Relaxed crystal structures

YbBi2 (Cmcm), relaxed in r2SCAN+rVV10:
{"group": "Cmcm", "cell": {"a": 4.577, "b": 16.763, "c": 4.573}, "sites": [["Yb", "4c", 0, 0.0996, 0.25], ["Bi", "4c", 0, 0.4333, 0.25], ["Bi", "4c", 0, 0.7447, 0.25]]}

La2ZnBi4 (P-4m2), relaxed in r2SCAN+rVV10:
{"group": "P-4m2", "cell": {"a": 4.578, "c": 10.152}, "sites": [["La", "2g", 0, 0.5, 0.2398], ["Zn", "1a", 0, 0, 0], ["Bi", "1c", 0.5, 0.5, 0.5], ["Bi", "1d", 0, 0, 0.5], ["Bi", "2g", 0, 0.5, 0.8482]]}

ScZr2Bi (Cmcm), relaxed in r2SCAN+rVV10:
{"group": "Cmcm", "cell": {"a": 4.29, "b": 20.895, "c": 4.302}, "sites": [["Sc", "4c", 0, 0.1896, 0.25], ["Zr", "4c", 0, 0.555, 0.25], ["Zr", "4c", 0, 0.9444, 0.25], ["Bi", "4c", 0, 0.3314, 0.25]]}

ScZr2Bi (I-4), relaxed in r2SCAN+rVV10:
{"group": "I-4", "cell": {"a": 11.502, "c": 5.819}, "sites": [["Zr", "8g", 0.0847, 0.1003, 0.2041], ["Sc", "8g", 0.3463, 0.0256, 0.9858], ["Zr", "8g", 0.1843, 0.2153, 0.7671], ["Bi", "8g", 0.2952, 0.0319, 0.4849]]}

SrBi2 (P21/m), relaxed in r2SCAN+rVV10:
{"group": "P2_1/m", "cell": {"a": 4.953, "b": 4.569, "c": 9.23, "beta": 103.8}, "sites": [["Sr", "2e", 0.0879, 0.25, 0.2037], ["Bi", "2e", 0.4493, 0.25, 0.88], ["Bi", "2e", 0.7014, 0.25, 0.4804]]}
